Relaxed crystal structures

Ir2Zn2B (Cmcm), relaxed in r2SCAN:
{"group": "Cmcm", "cell": {"a": 2.818, "b": 26.475, "c": 10.176}, "sites": [["Ir", "4c", 0, 0.3283, 0.25], ["Ir", "4c", 0, 0.5197, 0.25], ["Ir", "8f", 0, 0.3312, 0.5315], ["Ir", "8f", 0, 0.4254, 0.1088], ["Zn", "4a", 0, 0, 0], ["Zn", "4c", 0, 0.18, 0.25], ["Zn", "8f", 0, 0.0887, 0.1193], ["Zn", "8f", 0, 0.239, 0.6105], ["B", "4c", 0, 0.9595, 0.25], ["B", "8f", 0, 0.1388, 0.6054]]}

Ir2Hg2B (Cmcm), relaxed in r2SCAN:
{"group": "Cmcm", "cell": {"a": 2.893, "b": 28.478, "c": 11.073}, "sites": [["Ir", "4c", 0, 0.334, 0.25], ["Ir", "4c", 0, 0.5088, 0.25], ["Ir", "8f", 0, 0.3373, 0.5082], ["Ir", "8f", 0, 0.423, 0.1207], ["Hg", "4a", 0, 0, 0], ["Hg", "4c", 0, 0.1761, 0.25], ["Hg", "8f", 0, 0.0856, 0.1213], ["Hg", "8f", 0, 0.2418, 0.6156], ["B", "4c", 0, 0.9541, 0.25], ["B", "8f", 0, 0.1362, 0.617]]}

Rh2Zn2B (Cmcm), relaxed in r2SCAN:
{"group": "Cmcm", "cell": {"a": 2.806, "b": 26.298, "c": 10.036}, "sites": [["Rh", "4c", 0, 0.33, 0.25], ["Rh", "4c", 0, 0.5195, 0.25], ["Rh", "8f", 0, 0.3307, 0.5305], ["Rh", "8f", 0, 0.4253, 0.1083], ["Zn", "4a", 0, 0, 0], ["Zn", "4c", 0, 0.1829, 0.25], ["Zn", "8f", 0, 0.0899, 0.1198], ["Zn", "8f", 0, 0.2379, 0.6114], ["B", "4c", 0, 0.9596, 0.25], ["B", "8f", 0, 0.1384, 0.6044]]}

Ru2Zn2B (Cmcm), relaxed in r2SCAN:
{"group": "Cmcm", "cell": {"a": 2.877, "b": 26.438, "c": 9.739}, "sites": [["Ru", "4c", 0, 0.336, 0.25], ["Ru", "4c", 0, 0.5204, 0.25], ["Ru", "8f", 0, 0.3306, 0.5313], ["Ru", "8f", 0, 0.4265, 0.1094], ["Zn", "4a", 0, 0, 0], ["Zn", "4c", 0, 0.1881, 0.25], ["Zn", "8f", 0, 0.0916, 0.1206], ["Zn", "8f", 0, 0.2355, 0.6132], ["B", "4c", 0, 0.9608, 0.25], ["B", "8f", 0, 0.1357, 0.6013]]}

Rh2Cd2B (Cmcm), relaxed in r2SCAN:
{"group": "Cmcm", "cell": {"a": 2.883, "b": 28.135, "c": 10.682}, "sites": [["Rh", "4c", 0, 0.3344, 0.25], ["Rh", "4c", 0, 0.5102, 0.25], ["Rh", "8f", 0, 0.3348, 0.5142], ["Rh", "8f", 0, 0.4225, 0.1176], ["Cd", "4a", 0, 0, 0], ["Cd", "4c", 0, 0.1799, 0.25], ["Cd", "8f", 0, 0.0876, 0.1182], ["Cd", "8f", 0, 0.2379, 0.6139], ["B", "4c", 0, 0.9552, 0.25], ["B", "8f", 0, 0.1368, 0.6119]]}

Rh2Hg2B (Cmcm), relaxed in r2SCAN:
{"group": "Cmcm", "cell": {"a": 2.884, "b": 28.678, "c": 10.88}, "sites": [["Rh", "4c", 0, 0.336, 0.25], ["Rh", "4c", 0, 0.5076, 0.25], ["Rh", "8f", 0, 0.3373, 0.5081], ["Rh", "8f", 0, 0.4228, 0.1194], ["Hg", "4a", 0, 0, 0], ["Hg", "4c", 0, 0.1784, 0.25], ["Hg", "8f", 0, 0.0865, 0.1202], ["Hg", "8f", 0, 0.238, 0.6147], ["B", "4c", 0, 0.9538, 0.25], ["B", "8f", 0, 0.1351, 0.6166]]}

Os2Zn2B (Cmcm), relaxed in r2SCAN:
{"group": "Cmcm", "cell": {"a": 2.877, "b": 26.622, "c": 9.902}, "sites": [["Os", "4c", 0, 0.336, 0.25], ["Os", "4c", 0, 0.5199, 0.25], ["Os", "8f", 0, 0.3311, 0.5311], ["Os", "8f", 0, 0.426, 0.1127], ["Zn", "4a", 0, 0, 0], ["Zn", "4c", 0, 0.1856, 0.25], ["Zn", "8f", 0, 0.0904, 0.1213], ["Zn", "8f", 0, 0.2363, 0.6129], ["B", "4c", 0, 0.9609, 0.25], ["B", "8f", 0, 0.1362, 0.6017]]}

Rh2Cd2B (Cmcm), relaxed in r2SCANh:
{"group": "Cmcm", "cell": {"a": 2.879, "b": 28.001, "c": 10.67}, "sites": [["Rh", "4c", 0, 0.3346, 0.25], ["Rh", "4c", 0, 0.51, 0.25], ["Rh", "8f", 0, 0.3347, 0.5142], ["Rh", "8f", 0, 0.4225, 0.1174], ["Cd", "4a", 0, 0, 0], ["Cd", "4c", 0, 0.1803, 0.25], ["Cd", "8f", 0, 0.0877, 0.1181], ["Cd", "8f", 0, 0.2377, 0.6134], ["B", "4c", 0, 0.9554, 0.25], ["B", "8f", 0, 0.1368, 0.6112]]}
